Relaxed structures: I4/mmm Hf3Te2(001) on Fm-3m Au(100)

5 cells of Hf3Te2(001) on 8 of Au(100), with [120] along [001]; the film is strained by −0.1% and −0.1% in the plane and +0.2% along its normal. The learned potential PET-MAD placed the film on the substrate, for up to three pairs of terminations. DFT then relaxed up to 6 Å on each side of the interface, with the rest of the substrate held and the rest of the film rigid, and the same atoms of each slab alone.

The interface (48 Au, 30 Hf and 20 Te atoms), relaxed in r2SCAN+rVV10:
98
Lattice="5.8147 5.8147 0 -5.8147 5.8147 0 0 0 43.2" pbc="T T F"
Au -1.451 4.355 7.579
Au 1.456 4.355 7.579
Au -4.358 7.262 7.579
Au -1.451 7.262 7.579
Au 1.456 7.262 7.579
Au 4.364 7.262 7.579
Au -1.451 10.17 7.579
Au 1.456 10.17 7.579
Au 0.001 2.9 9.616
Au -2.906 5.807 9.616
Au 0.001 5.807 9.616
Au 2.908 5.807 9.616
Au -2.906 8.715 9.616
Au 0.001 8.715 9.616
Au 2.908 8.715 9.616
Au 0.001 11.622 9.616
Au -1.447 1.457 11.684
Au -4.354 4.364 11.684
Au -1.447 4.364 11.684
Au 1.46 4.364 11.684
Au -4.354 7.271 11.684
Au -1.447 7.271 11.684
Au 1.46 7.271 11.684
Au -1.447 10.179 11.684
Au -2.901 2.912 13.717
Au 0.012 2.907 13.718
Au -5.808 5.82 13.725
Au -2.906 5.814 13.718
Au 0.007 5.82 13.709
Au 2.919 5.825 13.718
Au -2.901 8.727 13.717
Au 0.001 8.732 13.718
Au -1.441 4.372 15.745
Au 1.455 4.373 15.745
Au -1.442 7.268 15.745
Au 1.454 7.269 15.745
Au -1.448 1.468 15.755
Au -4.355 4.358 15.755
Au 4.359 4.367 15.756
Au -4.346 7.274 15.755
Au 0.007 0.008 17.759
Au -2.902 2.914 17.781
Au -0.041 2.914 17.803
Au 2.914 2.914 17.781
Au 0.006 5.82 17.804
Au 2.913 5.775 17.803
Au -2.901 5.869 17.803
Au 0.053 8.728 17.803
Te 1.156 3.469 20.53
Te -2.327 4.659 20.529
Te 2.345 6.95 20.53
Te -1.135 8.14 20.53
Te -5.805 5.804 20.574
Hf 0.01 5.804 21.842
Hf -1.163 2.319 21.87
Hf 3.495 4.632 21.87
Hf -3.476 6.977 21.869
Hf 1.182 9.29 21.87
Hf 1.163 3.479 23.576
Hf -2.315 4.652 23.576
Hf -5.805 5.805 23.592
Hf 2.335 6.957 23.576
Hf -1.143 8.129 23.576
Hf -1.153 2.316 25.285
Hf 3.498 4.641 25.285
Hf 0.01 5.804 25.285
Hf -3.479 6.967 25.285
Hf 1.173 9.293 25.285
Te 1.173 3.478 26.6
Te -2.316 4.641 26.6
Te -5.805 5.804 26.6
Te 2.336 6.967 26.6
Te -1.153 8.13 26.6
Te -1.153 2.315 29.699
Te 3.499 4.641 29.699
Te 0.01 5.804 29.699
Te -3.479 6.967 29.699
Te 1.173 9.293 29.699
Hf 1.173 3.479 31.013
Hf -2.315 4.642 31.013
Hf -5.804 5.805 31.013
Hf 2.336 6.968 31.013
Hf -1.153 8.131 31.013
Hf -1.15 2.314 32.714
Hf 3.501 4.64 32.714
Hf 0.012 5.803 32.714
Hf -3.476 6.966 32.714
Hf 1.175 9.292 32.714
Hf 1.174 3.475 34.398
Hf -2.315 4.638 34.398
Hf 2.337 6.964 34.398
Hf -1.152 8.127 34.398
Hf 0.011 11.616 34.398
Te -1.149 2.312 35.721
Te 3.503 4.638 35.721
Te 0.014 5.801 35.721
Te -3.475 6.964 35.721
Te 1.177 9.29 35.721

The strained slab of I4/mmm Hf3Te2(001) alone (30 Hf and 20 Te atoms), relaxed in r2SCAN+rVV10:
50
Lattice="5.8147 5.8147 0 -5.8147 5.8147 0 0 0 28.8" pbc="T T F"
Te 1.172 3.481 6.805
Te -2.317 4.644 6.805
Te -5.806 5.807 6.805
Te 2.335 6.97 6.805
Te -1.154 8.133 6.805
Hf -1.154 2.318 8.142
Hf 3.498 4.644 8.142
Hf 0.009 5.807 8.142
Hf -3.479 6.97 8.142
Hf 1.172 9.296 8.142
Hf 1.173 3.481 9.828
Hf -2.316 4.644 9.828
Hf -5.805 5.807 9.828
Hf 2.335 6.97 9.828
Hf -1.153 8.133 9.828
Hf -1.154 2.319 11.536
Hf 3.498 4.645 11.536
Hf 0.009 5.808 11.536
Hf -3.48 6.971 11.536
Hf 1.172 9.297 11.536
Te 1.172 3.482 12.851
Te -2.317 4.645 12.851
Te -5.806 5.808 12.851
Te 2.335 6.97 12.851
Te -1.154 8.133 12.851
Te -1.154 2.319 15.95
Te 3.498 4.645 15.95
Te 0.009 5.808 15.95
Te -3.48 6.971 15.95
Te 1.172 9.296 15.95
Hf 1.173 3.483 17.264
Hf -2.316 4.646 17.264
Hf -5.805 5.809 17.264
Hf 2.336 6.972 17.264
Hf -1.153 8.135 17.264
Hf -1.151 2.318 18.965
Hf 3.5 4.644 18.965
Hf 0.012 5.807 18.965
Hf -3.477 6.969 18.965
Hf 1.174 9.295 18.965
Hf 1.173 3.479 20.649
Hf -2.316 4.642 20.649
Hf -5.804 5.805 20.649
Hf 2.336 6.968 20.649
Hf -1.153 8.131 20.649
Te -1.15 2.316 21.972
Te 3.502 4.642 21.972
Te 0.013 5.805 21.972
Te -3.476 6.968 21.972
Te 1.176 9.294 21.972
